Relaxed point defects in HgCd2O3 (R-3m)

Each is one defect in a periodic cell, named by the atoms that it adds and removes. Nearby atoms may have rearranged, and its site needn't be the most stable one. Unless it was free, the lattice is the bulk crystal's, which may come from another functional.

P in place of one O atom (Cd18Hg9O26P, charge +3), loosely relaxed in r2SCAN:
54
Lattice="-5.1296 -8.8848 0 5.1296 -8.8848 0 1.7099 -4.936 8.9424" pbc="T T T"
Hg 3.308 -11.898 0.072
Hg -1.578 -8.814 0.088
Hg 4.94 -8.76 0.166
Hg 1.735 -3.047 0.173
O 2.073 -14.981 1.763
Cd 0.401 -13.591 1.924
O -0.006 -11.446 1.872
O 1.698 -8.689 1.867
O 0.162 -5.949 1.907
O -0.075 -17.696 2.141
O 3.279 -11.908 2.085
O -1.661 -8.839 2.057
O -3.354 -11.922 2.173
Cd 3.567 -13.917 3.043
Cd 1.679 -10.626 3.042
Cd 1.761 -16.798 3.116
O -1.382 -14.457 3.058
Cd 5.094 -10.854 3.136
Cd -1.728 -10.764 3.157
Cd -0.008 -7.866 3.167
Cd 3.28 -7.912 3.162
Cd 1.603 -4.983 3.244
O 0.592 -13.453 4.273
P -0.608 -14.481 4.418
O 5.081 -12.845 4.449
O 3.304 -9.871 4.428
O 0.076 -15.9 4.466
O 3.373 -15.716 4.452
O -0.023 -9.963 4.476
O -3.44 -9.895 4.452
O 1.616 -6.946 4.54
Cd 3.389 -11.769 5.726
Cd -0.126 -17.771 5.84
Cd 0.065 -11.819 5.819
Cd -1.74 -8.953 5.78
Cd -0.069 -5.969 5.84
Cd 1.834 -14.842 5.9
Cd -3.704 -11.747 5.854
Cd 1.655 -8.84 5.863
Cd -1.974 -14.696 6.431
O -1.785 -11.065 6.714
O 1.672 -16.829 6.839
O 3.415 -13.683 6.836
O 1.704 -10.831 6.878
O 4.885 -10.776 6.892
O 0.125 -13.781 7.042
O -0.112 -7.936 7.021
O 3.35 -7.88 7.118
O 1.418 -4.775 7.111
Hg -1.488 -11.107 8.692
Hg 0.558 -19.404 8.836
Hg 1.682 -16.46 8.793
Hg 3.449 -13.597 8.824
Hg 1.846 -10.836 8.866

P in place of one O atom (Cd18Hg9O26P, charge +2, atomic moments summing to 0.8 μB), loosely relaxed in r2SCAN:
54
Lattice="-5.1296 -8.8848 0 5.1296 -8.8848 0 1.7099 -4.936 8.9424" pbc="T T T"
Hg 1.68 -14.801 0.04
Hg 3.479 -11.746 0.034
Hg 1.783 -8.89 0.025
Hg -0.09 -5.989 0.013
Hg 3.406 -6.04 0.006
Hg -0.073 -11.833 0.052
Hg 1.65 -3.569 0.086
O -1.741 -9.037 1.606
P -3.339 -9.326 1.688
O -3.467 -10.884 1.921
O -1.746 -14.902 2.008
O 1.646 -14.802 2.029
O -0.067 -11.818 2.043
O 3.524 -11.714 2.023
O 1.693 -8.882 2.012
O -0.1 -6.004 2.014
Cd -0.072 -13.804 3.145
Cd 3.367 -13.773 3.096
Cd 1.704 -10.855 3.139
Cd 1.62 -5.022 3.131
Cd -0.068 -7.926 3.185
Cd 3.291 -7.89 3.235
Cd -1.652 -10.927 3.393
Cd 5.043 -10.887 3.44
Cd 1.529 -16.621 3.476
O -1.858 -12.896 4.376
O 1.712 -12.79 4.441
O -0.037 -4.01 4.413
O -0.181 -15.783 4.484
O 3.361 -15.843 4.472
O -0.035 -9.812 4.481
O 3.393 -9.793 4.483
O 1.59 -6.937 4.484
O 1.679 -18.775 4.6
Cd -1.868 -14.796 5.724
Cd 1.74 -14.771 5.748
Cd 3.368 -11.863 5.838
Cd -3.476 -11.822 5.846
Cd 0.007 -11.761 5.764
Cd -0.108 -5.955 5.791
Cd -1.777 -8.883 5.934
Cd 1.667 -8.845 5.887
Cd -0.119 -17.709 5.968
O -0.051 -13.79 6.629
O 1.5 -4.881 6.844
O 1.635 -16.703 6.998
O 3.371 -13.816 6.982
O -1.713 -10.905 6.988
O 1.677 -10.858 6.958
O 5.055 -10.86 6.955
O -0.066 -7.893 6.998
O 3.32 -7.753 7.018
Hg 0.435 -13.879 8.541
Hg -2.724 -13.957 8.601

P in place of one O atom (Cd18Hg9O26P, charge -1), loosely relaxed in r2SCAN:
54
Lattice="-5.1296 -8.8848 0 5.1296 -8.8848 0 1.7099 -4.936 8.9424" pbc="T T T"
Hg 1.716 -14.768 0.023
Hg -0.02 -11.846 0.022
Hg -1.721 -8.896 0.027
Hg 1.734 -8.944 0.02
Hg 3.481 -11.792 0.062
Hg -0.04 -5.973 0.056
Hg 1.9 -3.485 0.363
P 0.333 -17.841 1.719
O -4.094 -10.435 1.653
O -1.616 -14.982 1.986
O 1.735 -14.648 2.008
O -0.083 -11.833 2.011
O 3.357 -11.826 2.045
O 1.701 -8.966 2.003
O -1.561 -8.851 2.015
O 0.009 -5.956 2.049
Cd -1.809 -10.791 3.076
Cd 1.789 -5.03 3.098
Cd 1.87 -16.626 3.228
Cd -0.025 -13.822 3.162
Cd 3.43 -13.808 3.164
Cd 1.624 -10.893 3.201
Cd 3.448 -8.032 3.167
Cd 0.083 -7.936 3.201
Cd 4.959 -10.993 3.425
O -1.746 -12.724 4.269
O 1.795 -7.005 4.404
O 0.033 -4.056 4.371
O 1.681 -18.709 4.495
O 0.056 -15.77 4.509
O 1.698 -12.849 4.527
O -0.017 -9.874 4.539
O -1.681 -6.915 4.526
O 3.345 -9.942 4.569
Cd -3.388 -11.792 5.67
Cd -0.012 -5.988 5.725
Cd -1.652 -14.986 5.819
Cd -0.058 -11.868 5.779
Cd -1.673 -8.903 5.848
Cd -0.011 -17.759 5.889
Cd 1.692 -14.795 5.861
Cd 3.349 -11.884 5.893
Cd 1.753 -8.896 5.93
O 1.742 -4.941 6.457
O 5.146 -10.946 6.904
O 1.764 -16.788 6.972
O 3.451 -13.86 6.963
O -0.059 -13.819 6.973
O -1.735 -10.89 6.972
O 1.628 -10.926 7.006
O 0.029 -7.883 7.007
O 3.458 -7.958 7.061
Hg -3.465 -13.628 8.447
Hg 5.173 -10.958 8.919

P in place of one O atom (Cd18Hg9O26P, charge +1), loosely relaxed in r2SCAN:
54
Lattice="-5.1296 -8.8848 0 5.1296 -8.8848 0 1.7099 -4.936 8.9424" pbc="T T T"
Hg 1.7 -14.807 0.011
Hg -1.6 -8.813 0.01
Hg 3.405 -5.966 0.007
Hg 3.369 -11.878 0.055
Hg 1.758 -8.934 0.051
Hg 0.021 -5.874 0.075
O -3.683 -10.81 1.725
P 0.543 -18.216 1.8
O -1.714 -14.882 2
O 1.699 -14.737 1.996
O 3.291 -11.91 2.034
O -0.124 -11.842 1.969
O 1.82 -8.94 2.035
O -1.464 -8.809 1.992
O 0.078 -5.82 2.057
Cd -0.016 -13.815 3.126
Cd 1.894 -16.665 3.202
Cd 3.396 -13.848 3.183
Cd 1.609 -10.903 3.182
Cd -1.708 -10.769 3.166
Cd 3.447 -7.969 3.214
Cd 0.123 -7.88 3.174
Cd 1.747 -5.002 3.25
Cd 4.836 -11.024 3.428
O -1.743 -12.791 4.326
O 0.005 -15.842 4.43
O 1.674 -12.859 4.529
O -3.403 -9.883 4.482
O -0.017 -9.895 4.518
O 1.747 -6.987 4.475
O -1.685 -6.913 4.515
O -0.018 -4.012 4.453
O 3.305 -9.895 4.591
Cd -1.669 -14.858 5.714
Cd -3.412 -11.79 5.745
Cd 0.051 -17.822 5.776
Cd 1.682 -14.809 5.838
Cd -0.036 -11.874 5.815
Cd -1.686 -8.902 5.848
Cd -0.053 -5.975 5.786
Cd 3.333 -11.886 5.931
Cd 1.662 -8.934 5.859
O 1.7 -4.922 6.587
O 1.716 -16.795 6.942
O 3.473 -8.004 6.883
O -0.066 -13.855 6.962
O 3.403 -13.867 7.003
O -1.723 -10.889 6.968
O 1.632 -10.898 7.041
O 5.109 -10.909 6.959
O 0.013 -7.901 7.007
Hg 1.679 -4.976 8.578
Hg -1.691 -16.495 8.797
Hg 1.664 -16.788 8.928

P in place of one O atom (Cd18Hg9O26P, atomic moments summing to 0.7 μB), loosely relaxed in r2SCAN:
54
Lattice="-5.1296 -8.8848 0 5.1296 -8.8848 0 1.7099 -4.936 8.9424" pbc="T T T"
Hg 0.015 -11.866 0.001
Hg -1.716 -8.926 0.023
Hg 1.743 -8.943 0.027
Hg -0.018 -5.98 0.036
Hg -3.38 -5.898 0.013
Hg -1.639 -2.925 0.06
Hg 1.908 -3.428 0.389
O -4.277 -10.296 1.568
P 0.189 -17.753 1.691
O -1.632 -14.966 1.982
O 1.734 -14.776 2.003
O -0.02 -11.855 1.992
O 3.392 -11.841 2.045
O 1.729 -8.956 2.009
O -1.662 -8.876 2.018
O 0.016 -5.969 2.029
Cd 3.427 -13.837 3.146
Cd -1.71 -10.818 3.104
Cd 1.778 -5.012 3.101
Cd -0.002 -13.839 3.151
Cd 1.666 -10.898 3.201
Cd 3.38 -7.958 3.248
Cd 0.056 -7.942 3.177
Cd 1.854 -16.684 3.293
Cd 4.995 -11.013 3.433
O -1.714 -12.746 4.274
O 1.681 -18.73 4.439
O 1.746 -6.986 4.432
O 0.026 -4.07 4.376
O 0.052 -15.789 4.497
O 1.725 -12.865 4.516
O 0.002 -9.879 4.52
O 3.385 -9.909 4.532
O -1.676 -6.932 4.523
Cd -3.36 -11.78 5.65
Cd -0.003 -5.995 5.734
Cd -1.63 -14.992 5.837
Cd -0.022 -11.885 5.779
Cd -0.009 -17.77 5.905
Cd 1.72 -14.804 5.859
Cd 3.377 -11.9 5.879
Cd -1.644 -8.906 5.853
Cd 1.765 -8.9 5.941
O 1.773 -4.93 6.438
O 5.165 -10.954 6.9
O 1.774 -16.805 6.951
O 3.475 -13.868 6.977
O -0.024 -13.834 6.975
O -1.704 -10.891 6.963
O 1.664 -10.932 6.988
O 0.043 -7.886 7.012
O 3.467 -7.965 7.078
Hg -3.461 -13.499 8.387
Hg 5.15 -10.928 8.916
